Relaxed structures from a DFT study of an O vacancy near the interface of SiO2 on Si3N4

They can include metastable forms and reference structures, such as a clean host or a free molecule. Learned potentials proposed many of the starting structures, and made any amorphous part.

A periodic cell (H22N162O149Si194), relaxed in HSE06:
527
Lattice="11.3 11.3 0 -11.3 11.3 0 0.0291 0.0511 25.4063" pbc="T T T"
O -4.998 10.146 0.144
O 6.29 10.123 0.105
Si -4.433 8.626 0.245
Si 6.849 8.597 0.184
Si -8.084 9.732 0.314
Si 3.22 9.721 0.291
O -0.799 10.59 0.333
O 10.475 10.577 0.33
N 1.791 17.78 0.35
O -2.283 5.9 0.353
N 1.795 6.475 0.353
N -0.579 7.872 0.439
O -2.295 17.204 0.363
N -0.586 19.171 0.43
Si -1.662 2.258 0.701
Si -1.664 13.553 0.701
O 4.997 5.903 0.76
N -7.108 8.368 0.814
N 4.2 8.352 0.774
O 5.004 17.218 0.784
N 1.686 9.264 0.877
N 1.676 20.572 0.883
O -0.216 2.957 0.962
O -0.215 14.251 0.952
Si 1.152 2.029 1.072
N -7.52 11.146 1.097
N 3.785 11.134 1.077
Si 1.157 13.331 1.067
Si -5.166 16.088 1.07
Si 6.138 16.095 1.072
N -3.003 3.096 1.291
Si 3.479 3.833 1.332
Si -5.789 10.91 1.291
Si 5.517 10.894 1.263
N -2.998 14.395 1.298
Si 3.486 15.138 1.327
Si -1.289 6.617 1.409
Si -1.289 17.918 1.407
N -5.027 12.335 1.63
N 6.275 12.322 1.611
O -8.744 13.844 1.69
O 2.561 13.85 1.684
N -6.209 14.81 1.719
N 5.096 14.808 1.713
N 6.626 7.944 1.784
N -4.675 7.962 1.828
N -2.031 12.175 1.836
N 9.269 12.178 1.832
Si -0.673 11.133 1.89
Si 10.619 11.126 1.883
N -0.095 5.512 2.007
Si 1.525 6.136 1.974
N -0.094 16.813 2.006
Si 1.527 17.439 1.971
Si -3.521 12.899 2.085
Si 7.777 12.894 2.072
N 0.677 0.88 2.218
N 0.683 12.187 2.218
N 2.717 4.966 2.342
Si 5.036 8.398 2.342
N 2.72 16.27 2.338
N -4.186 5.281 2.425
Si -6.268 8.416 2.376
N -4.19 16.581 2.42
Si 1.311 9.195 2.573
Si 1.305 20.497 2.579
Si 5.521 13.447 2.71
Si -5.779 13.457 2.726
Si -3.267 3.89 2.802
N 5.211 10.036 2.776
N -6.094 10.054 2.806
Si -3.265 15.196 2.806
N -2.151 7.108 2.894
H -1.019 9.058 2.944
N -0.308 9.775 2.856
Si -7.542 11.021 2.89
Si 3.767 11.009 2.873
Si -3.907 18.224 2.931
N -2.152 18.411 2.89
H -1.026 20.353 2.941
N -0.317 21.072 2.856
Si -3.906 6.921 2.951
N 1.475 7.546 3.08
N 1.476 18.847 3.081
H 3.629 6.869 3.446
N 7.074 13.84 3.406
N -4.224 13.851 3.416
Si -0.323 4.618 3.458
N -8.916 10.185 3.516
N 2.392 10.182 3.51
Si -0.32 15.921 3.458
H 3.622 18.186 3.469
N -6.991 12.567 3.636
N 4.314 12.555 3.624
N 0.872 3.423 3.741
N -1.813 3.847 3.74
N -6.898 7.484 3.688
N 4.407 7.472 3.661
N 0.876 14.726 3.739
N -1.809 15.15 3.741
Si 0.707 1.691 3.83
Si 2.376 4.236 3.85
Si 0.711 12.994 3.829
Si 2.381 15.537 3.844
H -1.571 1.877 4.103
H -1.564 13.186 4.11
N -0.836 1.281 4.448
N -0.832 12.583 4.45
Si -1.648 6.718 4.531
Si -1.65 18.019 4.526
N -0.142 5.997 4.643
N -4.478 7.377 4.575
N 6.819 7.381 4.558
N -0.143 17.3 4.642
N 2.409 5.663 4.732
Si 1.341 6.917 4.724
N 2.41 16.961 4.731
Si 1.342 18.216 4.725
N -9.341 12.439 4.902
N 1.965 12.44 4.898
N 3.426 3.522 4.995
N 3.434 14.82 4.985
N -2.866 5.556 5.109
Si 5.237 7.202 5.14
Si -9.409 10.715 5.101
Si 1.895 10.716 5.095
Si -7.777 13.159 5.106
Si 3.53 13.156 5.096
N -2.869 16.858 5.103
Si -6.06 7.202 5.157
H -3.881 13.763 5.202
H 7.414 13.759 5.201
Si -2.274 4.022 5.457
Si -2.273 15.327 5.458
N 0.328 10.415 5.673
N 0.324 21.71 5.673
N -2.039 7.78 5.842
Si -1.015 11.609 5.782
Si 10.281 11.606 5.779
N -2.044 19.082 5.834
Si -3.518 6.849 5.918
Si -3.524 18.154 5.905
Si 3.306 4.986 5.958
N 4.866 5.661 6.008
N -3.237 14.014 5.96
N 8.059 14.012 5.958
Si 3.308 16.282 5.956
N 4.866 16.961 6.017
N 1.856 7.693 6.211
N -8.231 10.139 6.241
N 3.067 10.14 6.24
N 1.86 18.992 6.212
N -2.378 10.681 6.274
N 8.917 10.681 6.27
H -0.462 5.008 6.369
H -5.75 10.664 6.428
H 5.548 10.661 6.431
H -0.465 16.318 6.372
N 5.058 8.268 6.538
N -6.238 8.27 6.551
N -1.133 4.307 6.657
N -7.125 12.83 6.683
N 4.178 12.829 6.678
N -1.135 15.615 6.659
Si -7.946 8.519 6.796
Si 3.352 8.519 6.792
Si -2.007 9.083 6.892
Si -2.012 20.382 6.887
Si -7.023 11.127 6.972
Si 4.275 11.128 6.972
N -0.572 0.847 7.317
N -0.57 12.148 7.321
N 2.283 5.167 7.372
N -4.3 6.553 7.392
Si 0.355 10.637 7.38
N 2.285 16.464 7.37
Si -5.51 16.571 7.422
Si 5.791 16.569 7.429
N -4.303 17.855 7.381
Si 0.35 21.935 7.38
Si -3.832 13.789 7.549
Si 7.467 13.787 7.549
N -5.238 14.843 7.646
N 6.062 14.841 7.649
Si 1.832 6.79 7.742
N -3.608 9.16 7.733
N 7.686 9.159 7.727
Si -3.321 10.894 7.746
Si 7.975 10.893 7.742
Si 1.835 18.087 7.741
Si -4.974 8.133 7.846
Si 6.321 8.133 7.838
N -0.54 9.281 7.949
N -4.505 12.169 7.914
N 6.793 12.168 7.914
N -0.547 20.578 7.946
N -9.671 11.505 8.138
N 1.629 11.507 8.144
Si -6.623 13.845 8.084
Si 4.677 13.842 8.083
Si -1.046 3.793 8.245
Si -1.047 15.096 8.245
N 0.587 3.155 8.27
N 3.168 7.69 8.323
N 0.585 14.456 8.27
N 3.169 18.987 8.325
Si 0.532 1.492 8.408
Si 0.532 12.792 8.415
N -2.372 2.712 8.503
N -2.371 14.014 8.503
Si 1.959 4.062 8.63
Si 1.959 15.361 8.628
N -7.088 10.843 8.699
N 4.21 10.844 8.699
N 4.906 5.543 8.842
N 4.907 16.841 8.848
N 0.588 6.95 8.942
N -8.032 14.387 8.879
N 3.265 14.381 8.876
N 0.587 18.247 8.937
N -2.423 11.161 9.184
N 8.875 11.155 9.179
Si -5.638 11.67 9.232
Si 5.66 11.668 9.233
Si 0.242 8.603 9.301
Si 0.237 19.9 9.295
Si 4.301 7.015 9.437
Si -8.71 10.969 9.429
Si 2.59 10.97 9.435
Si 4.303 18.315 9.438
N -5.679 8.146 9.46
N 5.619 8.145 9.454
N -1.074 4.857 9.59
Si -1.89 12.757 9.576
Si 9.408 12.751 9.572
N -1.077 16.159 9.59
H -6.021 16.282 9.598
H 5.28 16.282 9.606
N -6.206 13.157 9.704
N 5.092 13.156 9.705
N 1.691 9.549 9.868
N 1.687 20.847 9.858
N -0.213 1.261 9.964
N -0.212 12.569 9.976
H -1.921 4.83 10.137
H -1.918 16.12 10.145
N 1.713 4.831 10.162
Si 0.251 5.74 10.203
N 1.713 16.132 10.159
Si 0.251 17.039 10.201
N -4.831 10.649 10.292
N 6.467 10.644 10.291
Si -7.735 13.597 10.412
Si 3.561 13.593 10.41
Si -3.247 11.183 10.674
Si 8.052 11.174 10.669
N -8.894 12.295 10.662
N 2.405 12.294 10.668
Si -5.424 9.139 10.839
Si 5.874 9.132 10.836
N -0.393 8.68 10.893
N -0.396 19.976 10.888
N 3.871 6.492 11.033
H -2.496 7.035 11.04
N -2.857 12.879 10.971
N 8.441 12.87 10.968
N 3.868 17.792 11.031
H -2.498 18.328 11.031
Si 2.932 5.024 11.347
Si 2.931 16.322 11.346
Si 0.65 0.855 11.364
Si 0.648 12.164 11.38
Si 1.174 9.214 11.466
Si 1.173 20.508 11.457
N -7.627 14.778 11.707
N 3.662 14.772 11.705
N -0.124 6.252 11.84
Si -1.322 7.535 11.769
N -0.126 17.551 11.838
Si -1.328 18.83 11.764
O -4.238 8.747 11.913
O 7.055 8.736 11.915
N -6.817 9.169 11.91
N 4.481 9.164 11.909
N -2.587 10.765 12.228
N 8.709 10.753 12.223
Si -7.531 7.638 12.312
Si 3.771 7.634 12.32
N -10.347 10.674 12.266
N 0.945 10.679 12.278
N 2.044 8.019 12.399
N 2.043 19.316 12.391
Si -2.216 12.48 12.484
Si 9.084 12.466 12.479
N -0.513 1.588 12.585
N -0.514 12.902 12.612
O 2.24 5.422 12.776
O 2.239 16.718 12.775
Si 1.161 6.621 12.934
O 5.58 16.037 12.941
Si 1.16 17.918 12.93
Si -3.848 9.937 12.994
Si 7.445 9.931 12.992
N -5.199 11.059 13.024
N 6.096 11.058 13.021
O -5.695 16.03 12.98
N -1.688 8.157 13.32
Si -6.674 10.24 13.309
Si 4.62 10.24 13.303
Si -6.782 14.828 13.258
Si 4.512 14.822 13.251
N -1.707 19.45 13.314
H -1.117 8.968 13.528
O -8.025 11.116 13.505
O 3.273 11.122 13.5
H -1.128 20.255 13.525
O -3.267 12.962 13.647
O -5.909 13.526 13.583
O 5.409 13.537 13.576
O 8.041 12.942 13.653
N -6.643 7.061 13.752
N 4.653 7.056 13.767
Si -9.586 10.747 13.784
Si 1.712 10.758 13.794
Si -5.3 5.962 13.912
O -3.851 6.748 13.886
Si -4.787 12.45 13.939
Si 6.513 12.444 13.938
Si -5.313 17.25 13.97
O -3.856 18.026 13.96
Si 0.109 1.877 14.127
O 1.16 3.091 14.203
Si 0.087 13.188 14.17
O 1.085 14.448 14.286
O 0.852 6.895 14.514
Si -2.891 7.933 14.516
O 0.848 18.196 14.508
Si -2.893 19.239 14.53
O 3.582 3.725 14.608
N -3.717 9.442 14.643
N 7.567 9.44 14.643
O -10.358 11.874 14.606
O 0.963 11.9 14.616
O 3.567 14.987 14.601
O 1.518 9.442 14.68
O 1.523 20.734 14.672
N -6.433 9.556 14.897
N 4.851 9.558 14.89
O -1.062 2.126 15.188
Si -6.769 7.93 15.242
O -1.101 13.372 15.233
O -5.113 5.164 15.32
Si 4.523 7.935 15.252
Si 2.23 3.289 15.417
O -5.182 16.462 15.398
Si 1.538 8.037 15.461
O -4.879 11.841 15.453
O 6.401 11.838 15.453
Si 2.213 14.633 15.45
Si 1.544 19.332 15.454
Si -4.992 10.205 15.621
Si 6.287 10.201 15.62
O 3.056 7.652 15.844
O 3.063 18.946 15.827
O -2.197 7.742 15.959
O -2.157 19.099 15.959
O -8.881 13.177 16.242
O -5.655 7.408 16.327
O 5.651 7.432 16.335
O 2.308 13.234 16.315
O 1.526 4.367 16.453
O 1.64 15.806 16.463
Si -4.976 5.97 16.71
Si -1.068 1.976 16.789
Si -1.088 13.363 16.843
O -0.748 17.138 16.827
Si -4.958 17.306 16.757
O -0.789 5.804 16.867
O 0.819 8.251 16.882
O 0.841 19.553 16.883
Si -2.013 6.783 17.245
O -5.099 10.009 17.238
O 6.15 9.983 17.231
O 8.747 12.836 17.172
Si -1.966 18.115 17.222
O 0.086 0.963 17.264
O -3.484 6.083 17.334
O -0.02 12.255 17.347
O -2.626 13.251 17.268
O -3.431 17.403 17.29
Si 0.212 4.655 17.403
Si -9.608 12.205 17.375
Si 1.599 12.219 17.426
Si 0.308 16.056 17.395
O -0.735 3.365 17.499
O -9.324 10.587 17.503
O 1.909 10.601 17.506
O -0.528 14.706 17.48
O 5.452 16.43 17.736
O -5.758 16.582 17.92
Si 1.2 9.253 18.112
Si 1.227 20.561 18.106
O 4.65 14.097 18.375
Si 7.959 13.091 18.547
O -6.694 14.288 18.543
Si 5.822 10.779 18.61
Si -5.436 10.866 18.579
O -6.89 11.572 18.636
O 7.253 14.549 18.57
O -1.679 7.511 18.667
O 6.821 12.008 18.714
O -4.448 12.107 18.671
O -9.048 12.906 18.724
Si -3.384 13.278 18.687
Si 5.779 15.208 18.725
O -1.631 18.818 18.656
O -0.203 21.005 18.732
O -0.227 9.678 18.751
O 4.364 11.467 18.752
O 2.228 12.861 18.779
O 0.621 5.029 18.903
O 0.631 16.465 18.911
O -4.142 14.685 19.025
Si -5.614 15.426 19.037
Si 3.803 12.94 19.135
Si -7.486 12.996 19.131
O 2.091 8.398 19.195
O 2.093 19.707 19.206
Si -1.319 20.153 19.54
Si -1.356 8.841 19.554
O 9.026 12.809 19.718
O -2.765 9.591 19.775
O 8.559 9.577 19.76
O -2.259 12.845 19.756
O 6.028 9.838 19.918
O -5.278 9.951 19.916
O 3.836 6.535 20.192
O 5.732 15.925 20.164
O 3.84 17.876 20.219
Si 0.766 4.94 20.505
Si 2.515 7.45 20.468
Si 0.756 16.291 20.511
Si 2.512 18.783 20.492
O -7.425 13.264 20.72
O 3.924 13.408 20.676
O 1.85 15.121 20.727
O 1.887 3.804 20.77
Si 7.364 9.826 20.84
Si 4.923 5.506 20.878
O 1.318 6.423 20.908
Si -3.954 9.877 20.852
O 1.33 17.753 20.963
O -0.697 20.049 21.046
O -0.74 8.736 21.063
Si 4.841 16.914 21.079
Si 8.96 12.279 21.244
O -0.625 4.515 21.279
Si -2.327 12.301 21.277
O -0.633 15.847 21.286
O -3.634 11.342 21.517
O 7.667 11.3 21.498
Si -8.124 14.481 21.52
Si 3.141 14.545 21.511
O -1.063 11.359 21.618
O 10.238 11.358 21.594
O 2.88 8.431 21.716
O 2.888 19.773 21.729
O 4.18 4.411 21.836
O 5.914 6.396 21.814
O -5.499 6.525 21.978
O -4.077 8.727 21.989
O 7.251 8.665 21.964
O 8.969 13.689 22.047
O 4.001 15.843 21.962
Si -0.475 9.947 22.138
O -2.329 13.711 22.079
Si -0.461 21.259 22.13
O 1.108 10.234 22.346
O -10.185 10.266 22.364
Si -1.248 3.536 22.454
Si -1.236 14.856 22.467
Si 6.808 7.331 22.8
O 2.675 13.767 22.823
Si -4.495 7.413 22.869
O -8.597 13.788 22.873
O -0.001 2.673 22.993
Si -9.113 9.218 22.97
Si 2.181 9.187 22.951
O 0.006 13.982 22.989
O -3.208 6.505 23.274
O -3.202 17.759 23.263
O -1.172 9.464 23.508
O -1.167 20.766 23.491
Si 1.411 2.945 23.692
O -1.968 4.338 23.668
O 1.435 4.623 23.75
Si 1.419 14.245 23.685
O -1.935 15.634 23.705
O 1.271 8.137 23.794
O 1.452 15.924 23.75
O 1.276 19.458 23.798
O 3.661 6.512 23.983
O 3.206 9.823 24.047
O 3.673 17.85 24.013
O -8.086 9.84 24.07
N 6.092 7.746 24.32
Si -2.961 5.371 24.422
N -5.19 7.79 24.391
Si -2.956 16.655 24.435
Si 2.521 5.499 24.589
Si 2.536 16.811 24.586
H -1.744 1.831 24.733
H -1.753 13.123 24.735
O 1.488 1.889 24.919
O 1.506 13.195 24.915
O -4.368 4.769 25.01
O -4.364 16.049 25.013
Si 4.699 7.14 25.097
Si -6.593 7.166 25.136
Si -1.342 9.271 25.097
Si -1.356 20.561 25.077
O 3.326 4.228 25.192
O 3.346 15.542 25.188
O 8.424 8.86 25.305
Si 1.074 7.991 25.386
O -2.859 8.887 25.365
Si 1.071 19.299 25.388
